Relaxed point defects in HgSe31ZnMg30 (P4mm)

Each is one defect in a periodic cell, named by the atoms that it adds and removes. Nearby atoms may have rearranged, and its site needn't be the most stable one. Unless it was free, the lattice is the bulk crystal's, which may come from another functional.

One Hg vacancy (Mg30Se31Zn, charge -2), relaxed in r2SCAN+rVV10:
62
Lattice="0 0 10.8921 10.9035 0 0 0 10.9035 0" pbc="T T T"
Se 2.786 0.002 2.656
Mg 5.449 0.003 2.702
Se 8.109 0.004 2.656
Mg 2.672 2.673 2.697
Mg 8.232 2.675 2.694
Se 0.001 2.788 2.656
Se 5.452 2.761 2.681
Mg 0.001 5.45 2.702
Se 2.759 5.453 2.68
Mg 5.454 5.456 2.701
Se 8.146 5.454 2.677
Se 0.004 8.109 2.655
Se 5.453 8.148 2.677
Mg 2.674 8.233 2.695
Mg 8.237 8.238 2.693
Mg 2.584 0.003 5.382
Se 5.46 0.005 5.434
Mg 8.308 0.005 5.373
Mg 0.002 2.584 5.382
Se 2.739 2.74 5.414
Mg 5.453 2.708 5.41
Se 8.17 2.746 5.412
Se 0.005 5.464 5.434
Mg 2.708 5.454 5.409
Se 5.454 5.455 5.421
Mg 8.202 5.458 5.405
Se 2.744 8.171 5.414
Mg 5.456 8.203 5.406
Se 8.167 8.169 5.41
Mg 0.003 8.308 5.372
Se 10.898 10.898 5.476
Mg 5.455 0.008 8.136
Mg 2.684 2.685 8.123
Mg 8.224 2.693 8.12
Se 5.455 2.753 8.149
Mg 0.006 5.455 8.136
Se 2.751 5.457 8.148
Mg 5.457 5.458 8.129
Se 8.162 5.459 8.149
Mg 2.692 8.224 8.122
Se 5.457 8.164 8.149
Mg 8.222 8.224 8.119
Se 2.764 0.002 8.175
Se 8.167 0.006 8.184
Se 0.002 2.765 8.174
Se 0.005 8.169 8.185
Zn 10.883 10.873 9.451
Se 5.44 0.001 10.842
Se 0.001 5.439 10.843
Mg 2.765 0.003 10.873
Mg 8.093 0.007 10.881
Se 2.711 2.712 10.856
Mg 5.451 2.72 10.864
Se 8.196 2.707 10.852
Mg 0.002 2.762 10.871
Mg 2.719 5.451 10.864
Se 5.458 5.458 10.852
Mg 8.191 5.455 10.865
Mg 0.007 8.09 10.883
Se 2.705 8.197 10.853
Mg 5.454 8.191 10.865
Se 8.207 8.208 10.854

One Hg vacancy (Mg30Se31Zn, charge -4, atomic moments summing to 0.8 μB), relaxed in r2SCAN+rVV10:
62
Lattice="0 0 10.8921 10.9035 0 0 0 10.9035 0" pbc="T T T"
Mg 5.451 0.003 2.682
Se 8.079 0.006 2.677
Mg 2.659 2.66 2.66
Mg 8.238 2.666 2.658
Se 5.447 2.768 2.678
Se 10.901 2.816 2.674
Se 2.767 5.448 2.677
Mg 0.002 5.451 2.683
Mg 5.455 5.456 2.67
Se 8.142 5.457 2.674
Se 0.005 8.08 2.677
Se 5.457 8.143 2.674
Mg 2.665 8.239 2.658
Mg 8.251 8.252 2.654
Se 2.816 10.902 2.674
Se 5.452 0.002 5.386
Mg 8.302 0.006 5.387
Se 10.902 -0.001 5.4
Mg 10.901 2.601 5.392
Se 2.742 2.743 5.392
Mg 5.448 2.7 5.393
Se 8.156 2.752 5.388
Mg 2.7 5.449 5.392
Se 0.002 5.453 5.387
Se 5.453 5.453 5.391
Mg 8.207 5.459 5.389
Se 2.751 8.157 5.387
Mg 5.458 8.207 5.389
Se 8.165 8.166 5.385
Mg 0.005 8.303 5.387
Mg 2.601 10.902 5.392
Mg 5.456 0.003 8.097
Se 8.09 0.006 8.113
Mg 2.653 2.654 8.124
Mg 8.241 2.666 8.12
Se 5.45 2.768 8.106
Se 10.9 2.829 8.11
Mg 0.002 5.456 8.097
Se 2.767 5.45 8.106
Mg 5.452 5.453 8.112
Se 8.138 5.458 8.104
Se 0.005 8.09 8.113
Se 5.458 8.139 8.104
Mg 2.666 8.242 8.12
Mg 8.249 8.25 8.119
Se 2.829 10.9 8.11
Se 5.452 0.002 10.839
Mg 8.208 0.013 10.84
Mg 5.445 2.738 10.837
Mg 10.895 2.695 10.83
Se 2.783 2.784 10.837
Se 8.11 2.796 10.836
Mg 2.738 5.445 10.837
Se 0.002 5.453 10.839
Se 5.454 5.455 10.837
Mg 8.17 5.463 10.836
Se 2.796 8.111 10.836
Se 8.125 8.126 10.835
Mg 0.013 8.208 10.84
Mg 5.462 8.171 10.836
Mg 2.693 10.895 10.83
Zn 10.902 10.902 10.833

One Hg vacancy (Mg30Se31Zn, charge -1, atomic moments summing to 0.3 μB), relaxed in r2SCAN+rVV10:
62
Lattice="0 0 10.8921 10.9035 0 0 0 10.9035 0" pbc="T T T"
Mg 2.779 0.005 0.014
Mg 8.094 0.006 0.018
Mg 5.455 2.727 0.001
Mg 0.004 2.779 0.014
Mg 2.727 5.455 0.001
Mg 8.184 5.452 0.002
Mg 0.005 8.094 0.018
Mg 5.452 8.185 0.002
Se 2.782 0.001 2.683
Mg 5.45 0.002 2.719
Se 8.115 0.002 2.687
Mg 2.677 2.678 2.718
Mg 8.226 2.677 2.718
Se 0 2.783 2.683
Se 5.452 2.757 2.704
Mg 0.001 5.451 2.719
Se 2.756 5.452 2.704
Mg 5.453 5.454 2.718
Se 8.15 5.452 2.702
Se 0.001 8.115 2.687
Mg 2.677 8.227 2.718
Se 5.452 8.151 2.702
Mg 8.23 8.23 2.717
Mg 2.677 0.005 5.374
Mg 8.225 0.004 5.375
Mg 0.004 2.678 5.374
Se 2.734 2.735 5.445
Mg 5.454 2.722 5.423
Se 8.176 2.734 5.445
Mg 2.721 5.454 5.423
Se 5.455 5.456 5.447
Mg 8.188 5.456 5.422
Mg 0.003 8.226 5.375
Se 2.733 8.177 5.445
Mg 5.455 8.188 5.422
Se 8.177 8.178 5.443
Se 5.451 0.003 5.463
Se 0.002 5.452 5.464
Se 0 0 5.574
Mg 5.451 0.005 8.143
Mg 0.004 5.451 8.143
Mg 5.454 5.455 8.147
Zn 10.901 10.901 8.082
Se 2.719 0.002 8.198
Se 8.197 0.003 8.199
Se 0.002 2.719 8.198
Mg 2.707 2.708 8.153
Se 5.454 2.737 8.169
Mg 8.199 2.711 8.152
Se 2.735 5.455 8.169
Se 8.174 5.456 8.171
Se 0.002 8.197 8.199
Mg 2.711 8.2 8.152
Se 5.455 8.175 8.171
Mg 8.199 8.2 8.152
Se 5.442 0.001 10.841
Se 0.001 5.443 10.841
Se 2.703 2.704 10.876
Se 8.209 2.694 10.874
Se 5.457 5.458 10.864
Se 2.694 8.21 10.874
Se 8.218 8.219 10.876

One Hg vacancy (Mg30Se31Zn, charge -3, atomic moments summing to 0.3 μB), relaxed in r2SCAN+rVV10:
62
Lattice="0 0 10.8921 10.9035 0 0 0 10.9035 0" pbc="T T T"
Se 2.797 0.024 2.643
Se 0.023 2.797 2.644
Se 10.88 8.097 2.648
Se 8.098 10.881 2.647
Mg 5.451 0.001 2.685
Mg 8.262 2.64 2.671
Mg 2.689 2.69 2.674
Se 5.472 2.761 2.666
Se 8.144 5.43 2.662
Mg 0 5.451 2.685
Se 2.761 5.473 2.665
Mg 5.453 5.454 2.675
Se 5.429 8.145 2.662
Mg 8.217 8.217 2.668
Mg 2.639 8.263 2.671
Mg 2.593 0.021 5.39
Se 5.452 0.002 5.385
Se 10.902 -0.001 5.4
Mg 0.021 2.594 5.391
Mg 5.472 2.703 5.392
Se 8.181 2.726 5.389
Se 2.76 2.76 5.392
Mg 8.204 5.435 5.389
Se 0.002 5.452 5.385
Mg 2.702 5.472 5.392
Se 5.453 5.454 5.39
Se 8.148 8.149 5.385
Se 2.726 8.182 5.389
Mg 5.434 8.205 5.389
Mg 10.886 8.309 5.385
Mg 8.309 10.887 5.385
Se 2.813 0.026 8.136
Mg 5.457 0.004 8.093
Mg 8.269 2.644 8.11
Mg 2.687 2.688 8.111
Se 0.025 2.814 8.135
Se 5.478 2.765 8.118
Se 8.144 5.434 8.116
Mg 0.003 5.457 8.093
Se 2.764 5.478 8.118
Mg 5.454 5.455 8.106
Se 5.433 8.145 8.115
Se 10.883 8.107 8.14
Mg 8.219 8.22 8.106
Mg 2.642 8.27 8.11
Se 8.108 10.884 8.141
Se 5.452 0.002 10.838
Mg 2.803 0.127 10.827
Mg 5.508 2.733 10.837
Se 8.237 2.67 10.838
Mg 0.126 2.8 10.827
Se 2.822 2.822 10.839
Mg 8.175 5.4 10.836
Se 0.002 5.452 10.839
Mg 2.731 5.508 10.837
Se 5.453 5.454 10.838
Se 8.086 8.087 10.836
Mg 10.781 8.099 10.841
Se 2.669 8.238 10.838
Mg 5.399 8.176 10.836
Mg 8.099 10.782 10.841
Zn 0 10.901 10.852

One Zn vacancy (HgMg30Se31, charge -4), relaxed in r2SCAN+rVV10:
62
Lattice="0 0 10.8921 10.9035 0 0 0 10.9035 0" pbc="T T T"
Se 5.453 -0.001 0.016
Hg 10.9 0.001 0.004
Mg 5.551 2.727 0.018
Se 8.249 2.652 0.017
Se 2.909 2.91 0.019
Se 0.001 5.45 0.016
Mg 8.177 5.352 0.016
Se 5.452 5.452 0.017
Mg 2.727 5.552 0.017
Se 7.987 7.993 0.015
Mg 5.349 8.176 0.016
Mg 10.666 8.17 0.031
Se 2.651 8.251 0.016
Mg 8.169 10.668 0.031
Se 2.809 0.034 2.741
Mg 8.28 2.62 2.735
Mg 2.699 2.697 2.739
Se 0.035 2.813 2.743
Se 5.486 2.765 2.748
Se 8.139 5.413 2.744
Se 2.763 5.484 2.747
Mg 5.453 5.454 2.741
Se 5.414 8.142 2.744
Mg 8.21 8.209 2.732
Mg 2.619 8.279 2.734
Se 8.074 10.866 2.749
Mg 5.446 0 2.76
Mg 10.902 5.449 2.76
Se 10.868 8.076 2.752
Mg 2.599 0.029 5.457
Se 5.453 0 5.455
Mg 0.028 2.599 5.459
Mg 5.478 2.698 5.465
Se 8.181 2.725 5.46
Se 2.772 2.773 5.465
Mg 8.206 5.426 5.462
Se 0.001 5.452 5.454
Mg 2.698 5.48 5.465
Se 5.453 5.452 5.464
Se 8.131 8.134 5.456
Se 2.724 8.183 5.46
Mg 5.425 8.206 5.461
Mg 10.875 8.3 5.457
Mg 8.3 10.877 5.458
Se 10.902 10.901 5.477
Se 2.836 0.034 8.167
Mg 5.458 0.004 8.159
Mg 8.288 2.625 8.19
Mg 2.693 2.692 8.191
Se 0.036 2.837 8.167
Se 5.492 2.768 8.182
Se 8.137 5.419 8.178
Mg 0.002 5.459 8.158
Se 2.767 5.49 8.182
Mg 5.452 5.454 8.186
Se 5.419 8.14 8.177
Se 10.873 8.09 8.177
Mg 8.212 8.212 8.187
Mg 2.625 8.287 8.189
Se 8.089 10.872 8.18
Mg 2.731 0.234 10.885
Mg 0.233 2.729 10.887

One Zn vacancy (HgMg30Se31, charge -1, atomic moments summing to 0.6 μB), relaxed in r2SCAN+rVV10:
62
Lattice="0 0 10.8921 10.9035 0 0 0 10.9035 0" pbc="T T T"
Se 5.454 0.002 0.011
Se 2.688 2.688 0.007
Se 8.215 2.696 0.007
Se 5.449 5.449 0.003
Se 0.001 5.455 0.011
Se 2.696 8.215 0.007
Se 8.208 8.209 0.004
Hg 0.01 0.011 1.04
Mg 5.45 0.001 2.736
Mg 2.692 2.692 2.738
Se 5.451 2.744 2.705
Mg 8.207 2.694 2.736
Se 10.901 2.754 2.712
Mg -0.001 5.45 2.735
Se 2.743 5.451 2.706
Mg 5.45 5.451 2.731
Se 8.158 5.452 2.706
Mg 2.693 8.207 2.737
Se 5.451 8.159 2.707
Mg 8.207 8.208 2.735
Se 10.899 8.155 2.718
Se 2.752 10.902 2.713
Se 8.154 10.9 2.717
Mg 2.705 0 5.449
Se 5.451 0 5.426
Mg 0 2.706 5.446
Se 2.732 2.733 5.445
Mg 5.451 2.718 5.449
Se 8.173 2.731 5.443
Se 0 5.451 5.427
Se 5.451 5.451 5.439
Mg 8.184 5.452 5.449
Se 2.73 8.173 5.444
Mg 5.452 8.185 5.45
Se 8.173 8.174 5.446
Se -0.001 -0.001 5.464
Mg 8.199 0 5.475
Mg 2.717 5.451 5.45
Mg -0.001 8.198 5.477
Mg 5.457 -0.001 8.14
Mg 10.902 5.458 8.141
Se 2.764 0.001 8.178
Se 8.14 0.002 8.183
Mg 2.679 2.68 8.162
Mg 8.222 2.681 8.161
Se 0.001 2.763 8.177
Se 5.451 2.753 8.182
Se 2.752 5.451 8.183
Mg 5.452 5.453 8.156
Se 8.151 5.45 8.181
Se 0.002 8.14 8.183
Mg 2.681 8.223 8.163
Se 5.45 8.151 8.181
Mg 8.226 8.226 8.162
Mg 8.075 0 10.849
Mg 0 8.076 10.849
Mg 5.452 2.728 10.886
Mg 10.901 2.842 10.855
Mg 2.727 5.453 10.887
Mg 8.174 5.455 10.886
Mg 5.454 8.175 10.887
Mg 2.843 10.902 10.857

One Zn vacancy (HgMg30Se31, charge -3, atomic moments summing to 0.4 μB), relaxed in r2SCAN+rVV10:
62
Lattice="0 0 10.8921 10.9035 0 0 0 10.9035 0" pbc="T T T"
Se 5.449 0.001 0.017
Mg 2.826 0.127 0.008
Mg 5.507 2.739 0.017
Se 8.234 2.67 0.016
Mg 0.127 2.825 0.008
Se 2.825 2.825 0.019
Mg 8.166 5.397 0.017
Se 0 5.45 0.018
Mg 2.738 5.507 0.017
Se 5.452 5.452 0.017
Se 8.078 8.079 0.015
Mg 10.777 8.074 0.023
Se 2.67 8.235 0.016
Mg 5.396 8.166 0.017
Mg 8.072 10.778 0.023
Se 2.799 0.022 2.714
Mg 8.26 2.639 2.743
Mg 2.688 2.688 2.746
Se 0.021 2.801 2.715
Se 5.471 2.76 2.737
Se 8.142 5.429 2.734
Se 2.76 5.471 2.737
Mg 5.452 5.453 2.748
Se 5.429 8.144 2.734
Se 10.88 8.092 2.72
Mg 8.217 8.217 2.74
Mg 2.638 8.261 2.743
Se 8.092 10.881 2.719
Mg 5.449 -0.001 2.763
Mg 10.902 5.45 2.764
Mg 2.594 0.019 5.46
Se 5.452 0.001 5.457
Mg 0.019 2.594 5.46
Mg 5.47 2.702 5.464
Se 8.179 2.726 5.46
Se 2.759 2.759 5.465
Mg 8.203 5.434 5.461
Se 0.001 5.452 5.458
Mg 2.701 5.471 5.464
Se 5.452 5.452 5.462
Se 8.146 8.148 5.458
Se 2.726 8.18 5.46
Mg 5.433 8.203 5.461
Mg 10.885 8.307 5.454
Mg 8.307 10.886 5.454
Se 10.901 10.901 5.477
Se 2.815 0.023 8.205
Mg 5.456 0.003 8.158
Mg 8.267 2.644 8.18
Mg 2.686 2.687 8.184
Se 0.023 2.817 8.203
Se 5.476 2.764 8.19
Se 8.143 5.433 8.188
Mg 0.003 5.456 8.158
Se 2.763 5.476 8.191
Mg 5.453 5.453 8.177
Se 5.432 8.144 8.188
Se 10.883 8.103 8.207
Mg 8.218 8.218 8.179
Mg 2.643 8.267 8.18
Se 8.103 10.883 8.209
Hg -0.001 0 10.863

One Se vacancy (HgMg30Se30Zn, charge +2), relaxed in r2SCAN+rVV10:
62
Lattice="0 0 10.8921 10.9035 0 0 0 10.9035 0" pbc="T T T"
Mg 5.447 2.737 0.009
Se 8.207 2.675 0.009
Mg 10.89 2.861 0.01
Se 5.432 5.452 0.001
Mg 10.888 8.059 0.016
Mg 5.447 8.17 0.009
Se 8.195 8.233 0.011
Se 5.342 0.004 0.063
Se 2.674 2.629 0.081
Se 2.682 8.283 0.083
Hg 0.066 0.02 1.093
Se 8.314 0.005 2.648
Mg 5.772 0 2.728
Se 5.388 2.645 2.719
Mg 8.237 2.707 2.737
Se 0.056 2.766 2.701
Mg 2.7 2.928 2.748
Se 8.155 5.449 2.707
Se 2.778 5.454 2.713
Mg 5.482 5.455 2.731
Mg 10.896 5.454 2.724
Mg 2.694 7.982 2.748
Se 0.049 8.13 2.694
Mg 8.239 8.2 2.736
Se 5.395 8.257 2.72
Se 0.05 0.006 5.312
Se 5.401 0.005 5.384
Mg 8.24 0.005 5.393
Se 2.727 2.672 5.403
Se 8.177 2.717 5.447
Mg 10.892 2.698 5.41
Se 5.436 5.457 5.444
Mg 8.181 5.459 5.442
Se 2.72 8.25 5.398
Se 8.181 8.199 5.446
Mg 10.891 8.213 5.399
Mg 5.46 2.732 5.452
Se 0.019 5.454 5.483
Mg 2.725 5.456 5.46
Mg 5.461 8.181 5.45
Mg 2.696 0.008 5.651
Zn 10.861 0.001 7.74
Mg 5.459 0.004 8.136
Mg 10.89 5.457 8.142
Se 2.687 0.006 8.19
Se 8.206 -0.001 8.194
Se 0.014 2.565 8.233
Mg 2.716 2.726 8.17
Se 5.43 2.717 8.189
Mg 8.181 2.723 8.168
Se 2.705 5.457 8.189
Mg 5.462 5.453 8.158
Se 8.193 5.456 8.175
Mg 2.717 8.187 8.171
Se 5.428 8.193 8.186
Mg 8.182 8.186 8.168
Se 0.014 8.344 8.238
Mg 2.732 0.006 10.696
Se 0.011 5.456 10.833
Mg 7.951 0.002 10.863
Mg 2.727 5.459 10.891
Mg 8.163 5.456 10.887

One Se vacancy (HgMg30Se30Zn, charge -1, atomic moments summing to 0.3 μB), loosely relaxed in r2SCAN+rVV10:
62
Lattice="0 0 10.8921 10.9035 0 0 0 10.9035 0" pbc="T T T"
Se 5.292 0.004 0.027
Hg 1.831 0 2.535
Se 8.197 0.007 2.608
Se 0.02 2.753 2.627
Se 0.036 8.145 2.624
Se 5.374 2.688 2.67
Mg 8.229 2.667 2.671
Mg 2.686 2.85 2.677
Mg 5.459 5.448 2.686
Se 2.758 5.455 2.671
Se 8.145 5.456 2.664
Mg 10.901 5.452 2.678
Mg 2.696 8.052 2.695
Se 5.383 8.207 2.674
Mg 8.242 8.248 2.674
Mg 5.622 10.902 2.693
Se 0.015 0.004 5.315
Mg 8.294 0.003 5.34
Se 5.387 0.002 5.358
Mg 10.877 2.616 5.394
Se 2.709 2.744 5.38
Mg 5.427 2.714 5.407
Se 8.139 2.732 5.374
Mg 2.689 5.455 5.424
Se 5.431 5.455 5.39
Mg 8.169 5.455 5.396
Se 10.874 5.461 5.396
Se 2.712 8.161 5.385
Mg 5.429 8.196 5.412
Se 8.142 8.175 5.377
Mg 10.882 8.292 5.386
Mg 2.629 10.901 5.476
Se 2.727 0.009 8.13
Mg 5.385 0.006 8.12
Se 8.071 0.01 8.116
Mg 2.659 2.7 8.11
Se 5.417 2.747 8.132
Mg 8.181 2.705 8.096
Se 10.87 2.75 8.142
Se 2.719 5.464 8.13
Mg 5.427 5.458 8.116
Se 8.131 5.463 8.132
Mg 10.872 5.462 8.122
Mg 2.665 8.221 8.11
Se 5.419 8.168 8.135
Mg 8.182 8.216 8.1
Se 10.872 8.183 8.151
Zn 10.703 0 9.45
Mg 2.559 0.008 10.71
Mg 8.016 0.009 10.831
Mg 5.414 2.714 10.842
Se 8.157 2.696 10.839
Mg 10.884 2.764 10.843
Mg 2.693 5.455 10.828
Mg 8.159 5.456 10.84
Se 10.858 5.453 10.841
Mg 5.424 8.2 10.845
Se 8.174 8.223 10.844
Se 2.687 2.74 10.852
Se 5.438 5.46 10.852
Mg 10.892 8.118 10.857
Se 2.689 8.174 10.86

One interstitial Mg atom (HgMg31Se31Zn, charge +2), loosely relaxed in r2SCAN+rVV10:
64
Lattice="0 0 10.8921 10.9035 0 0 0 10.9035 0" pbc="T T T"
Mg 2.941 0.027 0.017
Mg 7.988 0.022 0.021
Se 2.71 2.704 0.004
Se 8.25 2.697 0
Mg 0.031 2.938 0.015
Mg 0.028 7.985 0.021
Se 2.703 8.245 0
Se 8.255 8.248 0.002
Se 2.701 0.022 2.68
Mg 5.483 0.024 2.74
Se 8.255 0.023 2.68
Se 0.032 2.698 2.678
Se 5.485 2.735 2.707
Mg 2.767 2.76 2.733
Mg 8.203 2.756 2.731
Mg 0.031 5.475 2.74
Se 2.743 5.475 2.707
Mg 5.484 5.477 2.726
Se 8.221 5.475 2.707
Mg 2.765 8.193 2.732
Se 5.483 8.216 2.706
Mg 8.201 8.194 2.73
Se 0.031 8.251 2.682
Mg 0.029 0.022 2.79
Se 0.029 0.022 5.359
Mg 2.77 0.028 5.441
Mg 8.192 0.023 5.435
Se 2.742 2.737 5.449
Se 8.223 2.734 5.447
Mg 0.031 2.761 5.437
Mg 5.48 2.758 5.442
Mg 2.764 5.476 5.443
Se 5.482 5.475 5.444
Mg 8.199 5.474 5.44
Mg 0.028 8.182 5.436
Se 2.741 8.219 5.447
Mg 5.481 8.191 5.44
Se 8.222 8.217 5.445
Se 5.482 0.023 5.451
Se 0.031 5.473 5.452
Zn 0.029 0.006 7.775
Mg 5.472 0.023 8.139
Mg 0.029 5.46 8.139
Se 2.646 0.024 8.22
Se 8.307 0.019 8.219
Se 0.03 2.633 8.219
Se 5.481 2.727 8.178
Mg 2.758 2.753 8.164
Mg 8.202 2.751 8.161
Se 2.733 5.475 8.178
Mg 5.479 5.471 8.151
Se 8.226 5.473 8.178
Mg 2.758 8.197 8.162
Se 5.479 8.219 8.179
Mg 8.2 8.193 8.162
Se 0.025 8.295 8.217
Hg 0.003 0.003 10.578
Se 5.468 0.022 10.87
Mg 5.476 2.771 10.889
Se 0.027 5.464 10.868
Mg 2.776 5.473 10.889
Se 5.482 5.476 10.883
Mg 8.184 5.47 10.889
Mg 5.476 8.178 10.889

One interstitial Mg atom (HgMg31Se31Zn, charge +1, atomic moments summing to 0.5 μB), loosely relaxed in r2SCAN+rVV10:
64
Lattice="0 0 10.8921 10.9035 0 0 0 10.9035 0" pbc="T T T"
Se 5.476 0.019 0.013
Se 8.251 2.694 0.004
Se 0.025 5.47 0.012
Se 5.471 5.464 0.003
Mg 8.182 5.462 0.001
Se 2.702 8.245 0.004
Mg 5.469 8.174 0.002
Se 8.226 8.219 0.021
Mg 8.019 0.001 0.06
Mg 0.008 8.013 0.061
Se 2.699 0.018 2.675
Mg 5.471 0.019 2.743
Se 8.225 0.011 2.727
Se 0.024 2.692 2.675
Mg 2.753 2.747 2.718
Se 5.475 2.74 2.701
Mg 8.199 2.745 2.732
Mg 0.025 5.463 2.743
Se 2.746 5.468 2.7
Mg 5.477 5.471 2.729
Se 8.209 5.466 2.714
Se 0.018 8.216 2.728
Mg 2.751 8.193 2.732
Se 5.472 8.202 2.714
Mg 8.192 8.186 2.749
Mg 0 10.894 2.674
Se 0.032 0.027 5.398
Mg 2.773 0.025 5.435
Se 5.488 0.025 5.426
Se 2.751 2.745 5.428
Se 8.214 2.743 5.442
Mg 0.031 2.768 5.435
Mg 5.481 2.754 5.443
Se 0.031 5.482 5.427
Mg 2.76 5.476 5.443
Se 5.48 5.474 5.436
Se 2.75 8.208 5.442
Mg 8.2 0.021 5.466
Mg 8.202 5.475 5.453
Mg 0.027 8.193 5.466
Mg 5.481 8.196 5.454
Se 8.213 8.207 5.459
Zn 0.108 0.09 7.858
Mg 5.508 0.028 8.136
Mg 2.756 2.75 8.145
Mg 0.033 5.498 8.136
Se 2.817 0.029 8.161
Se 8.219 0.027 8.222
Mg 8.219 2.748 8.16
Se 0.035 2.806 8.16
Se 5.488 2.757 8.176
Se 2.761 5.482 8.175
Mg 5.484 5.478 8.155
Se 8.205 5.479 8.185
Se 0.033 8.21 8.223
Mg 2.754 8.212 8.16
Se 5.485 8.198 8.185
Mg 8.214 8.208 8.176
Hg 10.878 10.87 10.503
Mg 2.926 0.02 10.867
Se 2.699 2.692 10.879
Mg 5.475 2.758 10.877
Mg 0.026 2.92 10.866
Mg 2.764 5.468 10.877

One interstitial Hg atom (Hg2Mg30Se31Zn, charge +2), relaxed in r2SCAN+rVV10:
64
Lattice="0 0 10.8921 10.9035 0 0 0 10.9035 0" pbc="T T T"
Mg 2.92 0.018 0.045
Se 2.688 2.688 0.05
Se 8.245 2.674 0.048
Mg 5.462 2.757 0.036
Mg 0.018 2.921 0.046
Mg 2.756 5.462 0.035
Se 5.462 5.463 0.03
Mg 8.165 5.457 0.037
Se 2.673 8.246 0.049
Mg 5.456 8.166 0.037
Se 8.242 8.241 0.047
Mg 7.969 0.009 0.054
Mg 0.009 7.97 0.055
Hg 0.022 0.02 2.476
Se 2.764 0.023 2.723
Se 8.167 0.006 2.722
Se 5.469 2.731 2.744
Se 0.023 2.765 2.724
Se 2.731 5.469 2.744
Se 8.2 5.461 2.742
Se 0.005 8.163 2.723
Se 5.461 8.2 2.742
Mg 5.471 0.013 2.761
Mg 2.764 2.764 2.782
Mg 8.176 2.755 2.78
Mg 0.013 5.469 2.761
Mg 5.468 5.467 2.765
Mg 2.755 8.175 2.78
Mg 8.17 8.17 2.779
Se 0.01 0.01 5.371
Mg 2.739 0.02 5.471
Se 5.464 0.012 5.487
Mg 8.188 0.01 5.463
Mg 0.019 2.739 5.471
Se 2.732 2.732 5.492
Mg 5.467 2.746 5.485
Se 8.206 2.725 5.489
Se 0.013 5.464 5.486
Mg 2.746 5.468 5.485
Se 5.463 5.464 5.482
Mg 8.182 5.464 5.482
Mg 0.01 8.187 5.463
Se 2.725 8.207 5.489
Mg 5.464 8.182 5.483
Se 8.199 8.2 5.488
Zn 0.019 0.014 7.738
Se 2.638 0.014 8.245
Mg 5.454 0.012 8.169
Se 8.28 0.007 8.242
Se 0.014 2.636 8.245
Mg 2.743 2.745 8.205
Se 5.465 2.72 8.221
Mg 8.187 2.741 8.204
Mg 0.012 5.452 8.169
Se 2.719 5.465 8.221
Mg 5.46 5.46 8.189
Se 8.205 5.46 8.221
Mg 2.74 8.186 8.205
Se 5.459 8.205 8.221
Mg 8.18 8.181 8.202
Se 0.007 8.28 8.242
Hg 10.87 10.872 10.439
Se 5.449 0.008 10.891
Se 0.007 5.451 10.89

One interstitial Hg atom (Hg2Mg30Se31Zn, charge -2), loosely relaxed in r2SCAN+rVV10:
64
Lattice="0 0 10.8921 10.9035 0 0 0 10.9035 0" pbc="T T T"
Mg 8.183 0 0.041
Se 2.924 2.921 0.015
Mg 0 8.185 0.043
Se 8.221 8.22 0.005
Mg 2.844 0.205 0.056
Mg 0.207 2.848 0.058
Hg 10.732 10.728 1.658
Se 2.76 0.03 2.733
Mg 5.367 0.016 2.718
Mg 2.748 2.746 2.73
Mg 8.217 2.689 2.737
Se 0.032 2.759 2.735
Se 5.48 2.781 2.716
Mg 0.016 5.365 2.718
Se 8.161 5.447 2.703
Se 2.781 5.479 2.715
Mg 5.468 5.466 2.708
Mg 2.688 8.216 2.738
Se 5.448 8.16 2.703
Mg 8.225 8.224 2.745
Se 7.931 0.009 2.763
Se 0.009 7.928 2.764
Se 10.852 10.851 5.272
Mg 2.676 0.029 5.423
Se 5.427 0.007 5.409
Mg 8.136 0.017 5.384
Mg 0.03 2.676 5.423
Mg 5.478 2.731 5.438
Se 8.184 2.742 5.446
Se 2.767 2.766 5.445
Se 0.009 5.426 5.409
Mg 2.732 5.477 5.438
Se 5.476 5.475 5.431
Mg 8.204 5.458 5.434
Mg 0.017 8.134 5.384
Se 2.743 8.184 5.448
Mg 5.459 8.203 5.434
Se 8.174 8.174 5.459
Zn 10.552 10.548 7.626
Se 2.867 0.026 8.071
Mg 5.412 0.023 8.109
Se 0.027 2.871 8.067
Mg 0.024 5.411 8.108
Mg 5.467 5.467 8.149
Se 7.986 0.008 8.151
Mg 2.73 2.73 8.182
Mg 8.242 2.713 8.16
Se 5.493 2.786 8.161
Se 2.785 5.494 8.162
Se 8.161 5.458 8.175
Se 0.008 7.985 8.15
Mg 2.714 8.24 8.161
Se 5.459 8.159 8.175
Mg 8.177 8.178 8.179
Hg 0.395 0.404 9.83
Se 5.469 0.04 10.874
Se 8.296 2.697 10.889
Mg 5.568 2.792 10.886
Se 0.041 5.471 10.872
Se 5.529 5.53 10.876
Mg 8.234 5.477 10.89
Mg 2.793 5.566 10.885
Mg 5.478 8.234 10.89
Se 2.696 8.297 10.89
